Relaxed point defects in Al2S3 (R-3c)

Each is one defect in a periodic cell, named by the atoms that it adds and removes. Nearby atoms may have rearranged, and its site needn't be the most stable one. Unless it was free, the lattice is the bulk crystal's, which may come from another functional.

Hf in place of one Al atom (Al23HfS36, charge -1, atomic moments summing to 1 μB), loosely relaxed in r2SCAN:
60
Lattice="3.0205 8.7193 -5.4564 9.0614 1.7439 5.4564 9.0614 -1.7439 -5.4564" pbc="T T T"
Al 12.064 6.985 -8.456
S 11.076 5.312 -6.946
S 14.004 6.935 -6.883
S 10.919 1.734 -6.819
S 8.143 3.344 -6.821
S 7.914 6.985 -6.799
Al 9.056 5.225 -5.69
Al 15.107 5.222 -5.678
Al 9.058 1.755 -5.201
Hf 12.044 6.948 -5.221
Al 6.037 6.977 -5.203
Al 18.116 6.967 -5.2
S 10.217 0.003 -4.096
S 6.948 1.627 -4.121
S 13.009 1.585 -4.094
S 9.981 3.628 -4.091
S 16.051 3.603 -4.073
S 13.305 5.148 -4.056
S 7.172 5.223 -4.098
S 3.939 6.839 -4.1
S 16.042 6.848 -4.066
S 6.964 8.87 -4.117
S 13.049 8.948 -4.058
S 19.034 8.868 -4.1
S 9.889 6.834 -3.999
Al 6.027 3.495 -2.978
Al 12.096 3.462 -2.975
Al 18.13 3.49 -2.978
Al 9.032 8.741 -2.956
Al 15.125 8.725 -2.96
Al 6.032 0.031 -2.493
Al 12.087 -0.011 -2.499
Al 3.015 5.201 -2.503
Al 9.036 5.236 -2.452
Al 15.11 5.206 -2.47
S 8.118 -0.051 -1.456
S 2.11 -0.126 -1.355
S 14.176 -0.136 -1.361
S 5.112 1.898 -1.37
S 11.164 1.874 -1.362
S 17.209 1.88 -1.35
S 7.894 3.496 -1.367
S 5.114 5.087 -1.364
S 11.168 5.077 -1.37
S 14.183 7.118 -1.366
S 10.923 8.735 -1.359
S 13.95 3.467 -1.34
S 8.122 7.115 -1.332
Al 12.08 6.977 -0.272
Al 3.021 1.747 -0.249
Al 9.057 1.748 -0.248
Al 15.109 1.746 -0.249
Al 12.079 3.484 0.243
Al 6.052 3.492 0.253
S 10.223 6.957 1.324
S 7.201 1.744 1.367
S 13.248 1.749 1.372
S 9.982 3.372 1.364
S 12.999 5.371 1.36
Al 9.076 1.765 2.977

Hf in place of one Al atom (Al23HfS36, charge -3), loosely relaxed in r2SCAN:
60
Lattice="3.0205 8.7193 -5.4564 9.0614 1.7439 5.4564 9.0614 -1.7439 -5.4564" pbc="T T T"
Al 12.051 6.993 -8.446
S 11.055 5.32 -6.91
S 14.014 6.923 -6.932
S 10.921 1.739 -6.816
S 7.923 7.004 -6.8
Al 9.034 5.229 -5.7
Al 15.095 5.242 -5.661
Hf 12.09 7.023 -5.282
Al 9.049 1.758 -5.196
Al 6.037 6.994 -5.199
Al 18.117 6.973 -5.196
S 10.197 0.02 -4.072
S 13.009 1.607 -4.093
S 6.937 1.651 -4.122
S 9.97 3.614 -4.074
S 16.041 3.606 -4.074
S 7.158 5.238 -4.084
S 13.275 5.22 -4.055
S 9.898 6.826 -4.069
S 3.931 6.857 -4.092
S 6.981 8.875 -4.108
S 19.031 8.866 -4.086
S 16.056 6.864 -4.046
S 13.051 8.896 -4.028
Al 6.012 3.519 -2.962
Al 12.088 3.48 -2.984
Al 18.117 3.491 -2.968
Al 9.049 8.725 -2.957
Al 15.133 8.729 -2.941
Al 12.095 0.013 -2.488
Al 6.008 0.051 -2.506
Al 2.996 5.223 -2.484
Al 9.037 5.246 -2.459
Al 15.102 5.225 -2.463
S 14.167 -0.124 -1.355
S 8.094 0.002 -1.448
S 5.091 1.907 -1.382
S 7.905 3.507 -1.363
S 13.95 3.476 -1.355
S 11.16 5.105 -1.379
S 17.182 5.092 -1.359
S 10.924 8.733 -1.353
S 2.112 -0.107 -1.331
S 11.152 1.873 -1.341
S 17.195 1.873 -1.34
S 5.095 5.119 -1.344
S 8.124 7.114 -1.348
S 14.171 7.111 -1.34
Al 12.073 6.984 -0.257
Al 3.011 1.757 -0.238
Al 9.05 1.752 -0.216
Al 15.094 1.755 -0.245
Al 6.052 3.498 0.246
Al 12.071 3.5 0.238
S 10.203 6.966 1.343
S 7.178 1.753 1.366
S 13.229 1.766 1.358
S 9.995 3.4 1.367
S 12.994 5.372 1.367
Al 9.09 1.771 2.979

Hf in place of one Al atom (Al23HfS36, atomic moments summing to 0.6 μB), loosely relaxed in r2SCAN:
60
Lattice="3.0205 8.7193 -5.4564 9.0614 1.7439 5.4564 9.0614 -1.7439 -5.4564" pbc="T T T"
Al 12.062 6.973 -8.493
S 11.088 5.322 -6.925
S 14.006 6.93 -6.91
S 10.911 1.741 -6.816
S 7.906 6.983 -6.807
Al 9.035 5.218 -5.696
Al 15.116 5.219 -5.683
Al 9.049 1.752 -5.2
Al 6.036 6.977 -5.2
Hf 12.085 6.954 -5.231
Al 18.11 6.967 -5.202
S 10.215 0.004 -4.094
S 6.945 1.621 -4.112
S 12.998 1.59 -4.096
S 9.965 3.63 -4.082
S 16.034 3.61 -4.077
S 7.178 5.225 -4.087
S 3.934 6.831 -4.105
S 16.013 6.837 -4.084
S 6.971 8.871 -4.115
S 19.025 8.866 -4.1
S 13.04 8.952 -4.055
S 13.273 5.146 -4.024
S 9.885 6.828 -4.037
Al 12.068 3.447 -2.957
Al 6.022 3.49 -2.977
Al 18.128 3.494 -2.982
Al 9.033 8.75 -2.959
Al 15.12 8.727 -2.946
Al 6.024 0.025 -2.497
Al 12.094 0.004 -2.512
Al 3.013 5.2 -2.504
Al 15.11 5.208 -2.464
Al 9.033 5.229 -2.449
S 8.122 -0.058 -1.433
S 14.167 -0.138 -1.36
S 5.111 1.895 -1.367
S 11.157 1.869 -1.355
S 17.195 1.894 -1.354
S 7.88 3.499 -1.36
S 5.107 5.095 -1.355
S 11.153 5.079 -1.367
S 17.199 5.089 -1.368
S 14.178 7.116 -1.362
S 10.914 8.731 -1.369
S 2.1 -0.13 -1.349
S 13.938 3.473 -1.345
S 8.125 7.117 -1.344
Al 3.018 1.747 -0.257
Al 12.07 6.974 -0.271
Al 9.05 1.773 -0.248
Al 15.096 1.751 -0.25
Al 6.037 3.489 0.254
Al 12.076 3.486 0.253
S 10.217 6.961 1.332
S 13.239 1.746 1.371
S 7.197 1.756 1.373
S 9.979 3.373 1.366
S 12.996 5.373 1.361
Al 9.062 1.78 2.992

Hf in place of one Al atom (Al51HfS78, charge +1), relaxed in r2SCAN:
130
Lattice="12.0818 -3.4877 5.4564 9.0614 1.7439 -10.9128 3.0205 8.7193 10.9128" pbc="T T T"
Al 9.06 1.744 -8.533
S 10.987 1.702 -6.9
S 14.192 0.135 -6.825
Al 12.141 -0.035 -5.703
Al 18.118 0.01 -5.731
Hf 9.062 1.74 -5.268
Al 15.106 1.746 -5.211
S 19.041 -1.601 -4.099
S 10.251 -0.061 -4.061
S 16.267 -0.01 -4.103
S 6.909 1.616 -4.061
S 13.016 1.586 -4.086
S 10.028 3.668 -4.061
S 13.253 5.227 -4.089
Al 6.017 3.53 -2.943
Al 12.131 3.484 -2.942
Al 18.083 0.017 -2.518
Al 15.105 5.233 -2.481
Al 6.009 -0.023 -2.449
Al 12.117 -0.025 -2.445
Al 9.06 5.269 -2.45
S 16.966 -1.743 -1.351
S 8.121 -0.143 -1.365
S 14.192 -0.148 -1.355
S 20.213 -0.058 -1.443
S 5.112 1.889 -1.362
S 11.166 1.869 -1.366
S 17.193 1.884 -1.367
S 7.895 3.502 -1.366
S 13.941 3.489 -1.353
S 11.16 5.086 -1.36
S 17.192 5.091 -1.363
S 14.172 7.111 -1.362
Al 3.022 1.746 -0.268
Al 12.077 6.97 -0.265
Al 9.062 1.744 -0.249
Al 15.109 1.741 -0.238
Al 21.138 1.81 -0.25
Al 15.099 -1.748 0.26
Al 6.044 3.488 0.259
Al 12.08 3.48 0.261
Al 18.115 3.493 0.251
S 3.962 0.149 1.34
S 10.23 6.951 1.343
S 13.01 -1.885 1.366
S 9.986 0.142 1.361
S 16.027 0.141 1.371
S 1.173 1.749 1.359
S 7.215 1.746 1.359
S 13.252 1.742 1.362
S 19.302 1.755 1.367
S 9.988 3.344 1.361
S 16.029 3.349 1.369
S 3.939 3.359 1.357
S 22.068 3.364 1.37
S 6.963 5.369 1.364
S 13.021 5.368 1.358
S 19.045 5.371 1.364
S 16.268 6.976 1.369
S 13.011 8.569 1.362
Al 6.046 0.004 2.467
Al 12.08 -0.002 2.475
Al 9.057 5.221 2.474
Al 15.108 5.231 2.486
Al 21.139 5.249 2.479
Al 3.053 1.769 2.938
Al 12.084 6.929 2.942
Al 9.064 1.744 2.977
Al 15.093 1.746 2.981
Al 18.125 6.968 2.975
S 11.082 8.814 4.011
S 11.154 -1.604 4.089
S 7.885 0.005 4.084
S 13.928 0.002 4.093
S 5.114 1.604 4.087
S 11.157 1.607 4.086
S 17.185 1.61 4.105
S 2.087 3.617 4.101
S 8.131 3.622 4.09
S 14.173 3.629 4.095
S 20.206 3.64 4.092
S 4.863 5.229 4.094
S 10.907 5.228 4.089
S 16.95 5.233 4.1
S 22.991 5.232 4.092
S 8.118 6.818 4.093
S 14.166 6.84 4.106
S 20.215 6.836 4.096
Al 6.039 3.487 5.205
Al 12.078 3.485 5.206
Al 18.119 3.493 5.217
Al 9.007 8.681 5.209
Al 12.069 0.007 5.694
Al 3.023 5.23 5.709
Al 9.054 5.219 5.706
Al 15.099 5.223 5.711
Al 21.143 5.221 5.701
S 9.968 -0.128 6.797
S 6.964 1.883 6.817
S 13.004 1.878 6.82
S 10.229 3.485 6.818
S 16.269 3.487 6.824
S 6.965 5.087 6.819
S 13.003 5.089 6.825
S 19.057 5.088 6.828
S 3.94 7.111 6.821
S 9.971 7.114 6.825
S 16.043 7.102 6.83
S 7.197 8.705 6.827
Al 9.051 1.749 7.927
Al 15.095 1.75 7.94
Al 6.024 6.961 7.934
Al 18.135 6.962 7.943
Al 12.057 6.934 7.973
Al 12.086 3.486 8.428
Al 18.112 3.482 8.435
S 10.903 1.762 9.546
S 7.881 6.962 9.548
S 5.114 8.576 9.547
S 14.174 3.346 9.552
S 11.154 5.361 9.559
S 17.198 5.368 9.553
S 13.932 6.967 9.558
Al 9.055 5.227 10.67
Al 15.103 5.228 10.67
Al 6.048 6.976 11.157
Al 12.082 6.975 11.176
S 13.252 5.232 12.28
S 9.987 6.834 12.276
Al 15.102 5.231 13.889

Hf in place of one Al atom (Al23HfS36, charge +1), loosely relaxed in HSE06:
60
Lattice="3.0205 8.7193 -5.4564 9.0614 1.7439 5.4564 9.0614 -1.7439 -5.4564" pbc="T T T"
Al 12.076 6.972 -8.535
S 11.094 5.327 -6.891
S 14.009 6.929 -6.902
S 10.911 1.744 -6.818
S 8.146 3.333 -6.822
S 7.912 6.984 -6.799
Al 9.017 5.2 -5.699
Al 15.154 5.194 -5.703
Hf 12.095 6.982 -5.257
Al 9.052 1.745 -5.196
Al 6.044 6.984 -5.191
Al 18.123 6.965 -5.195
S 10.235 0.004 -4.096
S 6.943 1.61 -4.111
S 12.99 1.609 -4.1
S 9.962 3.632 -4.076
S 16.026 3.622 -4.073
S 7.194 5.231 -4.083
S 13.27 5.156 -4.061
S 3.936 6.823 -4.102
S 9.911 6.846 -4.065
S 16.02 6.819 -4.086
S 6.979 8.878 -4.107
S 19.028 8.865 -4.089
S 13.041 8.921 -4.041
Al 6.025 3.484 -2.984
Al 18.133 3.493 -2.984
Al 12.05 3.448 -2.941
Al 15.149 8.71 -2.934
Al 9.045 8.766 -2.95
Al 6.006 0.021 -2.512
Al 12.11 0.019 -2.517
Al 3.025 5.191 -2.511
Al 9.033 5.212 -2.448
Al 15.128 5.212 -2.443
S 2.108 -0.145 -1.356
S 8.14 -0.06 -1.448
S 14.174 -0.138 -1.355
S 5.124 1.892 -1.363
S 17.197 1.902 -1.35
S 7.873 3.497 -1.356
S 13.924 3.483 -1.356
S 5.114 5.09 -1.362
S 11.151 5.078 -1.374
S 8.153 7.12 -1.357
S 14.194 7.108 -1.357
S 10.919 8.733 -1.364
S 11.157 1.862 -1.338
Al 3.028 1.746 -0.272
Al 15.095 1.753 -0.259
Al 12.079 6.97 -0.276
Al 9.051 1.804 -0.244
Al 6.034 3.49 0.261
Al 12.078 3.487 0.261
S 10.232 6.962 1.34
S 13.242 1.734 1.365
S 7.22 1.756 1.372
S 9.983 3.355 1.369
S 13 5.373 1.357
Al 9.058 1.788 3.022

Hf in place of one Al atom (Al23HfS36, atomic moments summing to 0.6 μB), relaxed in HSE06:
60
Lattice="3.0205 8.7193 -5.4564 9.0614 1.7439 5.4564 9.0614 -1.7439 -5.4564" pbc="T T T"
Al 12.072 6.973 -8.494
S 11.093 5.327 -6.924
S 14.009 6.927 -6.915
S 10.913 1.743 -6.815
S 7.912 6.983 -6.809
Al 9.039 5.215 -5.702
Al 15.126 5.214 -5.687
Al 9.054 1.752 -5.198
Al 6.039 6.975 -5.201
Hf 12.089 6.959 -5.234
Al 18.115 6.967 -5.2
S 10.226 0.004 -4.096
S 6.945 1.621 -4.114
S 13.003 1.586 -4.1
S 9.968 3.631 -4.082
S 16.04 3.608 -4.077
S 7.184 5.225 -4.088
S 3.933 6.83 -4.109
S 16.013 6.835 -4.091
S 6.974 8.87 -4.115
S 19.027 8.867 -4.095
S 13.047 8.953 -4.057
S 13.278 5.144 -4.025
S 9.889 6.825 -4.045
Al 12.069 3.442 -2.961
Al 6.025 3.492 -2.981
Al 18.133 3.494 -2.985
Al 9.039 8.748 -2.96
Al 15.129 8.726 -2.95
Al 6.032 0.027 -2.496
Al 12.103 0.003 -2.511
Al 3.018 5.202 -2.501
Al 9.04 5.231 -2.454
Al 15.113 5.207 -2.466
S 2.107 -0.133 -1.352
S 8.134 -0.059 -1.435
S 14.178 -0.139 -1.362
S 5.119 1.9 -1.367
S 17.204 1.896 -1.353
S 7.881 3.505 -1.363
S 5.114 5.094 -1.357
S 11.161 5.078 -1.373
S 17.206 5.085 -1.372
S 14.189 7.115 -1.362
S 10.917 8.732 -1.371
S 11.167 1.864 -1.349
S 13.939 3.474 -1.346
S 8.138 7.118 -1.343
Al 3.024 1.746 -0.262
Al 9.054 1.78 -0.255
Al 15.104 1.751 -0.253
Al 12.078 6.973 -0.275
Al 6.043 3.49 0.253
Al 12.081 3.487 0.252
S 10.227 6.961 1.332
S 13.249 1.746 1.369
S 7.207 1.756 1.371
S 9.982 3.374 1.362
S 12.998 5.374 1.36
Al 9.069 1.782 2.99

Hf in place of one Al atom (Al23HfS36, charge -1, atomic moments summing to 1.1 μB), relaxed in HSE06:
60
Lattice="3.0205 8.7193 -5.4564 9.0614 1.7439 5.4564 9.0614 -1.7439 -5.4564" pbc="T T T"
Al 12.07 6.981 -8.456
S 11.092 5.326 -6.921
S 13.993 6.94 -6.891
S 10.914 1.743 -6.813
S 7.911 6.984 -6.802
Al 9.064 5.228 -5.695
Al 15.096 5.228 -5.685
Al 9.056 1.758 -5.199
Al 6.034 6.975 -5.205
Hf 12.058 6.971 -5.207
Al 18.112 6.965 -5.201
S 10.222 0.011 -4.093
S 6.948 1.624 -4.118
S 13.01 1.578 -4.092
S 9.976 3.635 -4.087
S 16.05 3.605 -4.072
S 7.169 5.218 -4.099
S 3.932 6.835 -4.107
S 16.029 6.843 -4.075
S 6.96 8.869 -4.117
S 19.032 8.866 -4.095
S 13.304 5.149 -4.048
S 9.882 6.827 -4.012
S 13.048 8.944 -4.044
Al 6.023 3.496 -2.978
Al 12.092 3.455 -2.977
Al 18.132 3.488 -2.982
Al 9.033 8.733 -2.965
Al 15.127 8.733 -2.966
Al 6.035 0.03 -2.489
Al 12.092 -0.017 -2.49
Al 3.01 5.214 -2.496
Al 9.031 5.242 -2.461
Al 15.107 5.204 -2.474
S 8.125 -0.067 -1.456
S 14.187 -0.142 -1.363
S 5.115 1.902 -1.369
S 11.166 1.871 -1.356
S 17.215 1.885 -1.353
S 7.891 3.492 -1.366
S 5.112 5.084 -1.36
S 11.173 5.078 -1.382
S 17.206 5.086 -1.371
S 14.182 7.119 -1.369
S 10.915 8.727 -1.366
S 2.116 -0.126 -1.348
S 13.948 3.462 -1.343
S 8.118 7.117 -1.33
Al 12.079 6.977 -0.274
Al 3.02 1.747 -0.248
Al 9.057 1.735 -0.244
Al 15.115 1.744 -0.249
Al 12.079 3.488 0.242
Al 6.053 3.489 0.255
S 10.224 6.957 1.326
S 7.205 1.743 1.363
S 13.259 1.755 1.367
S 9.985 3.376 1.359
S 12.992 5.375 1.364
Al 9.083 1.763 2.975
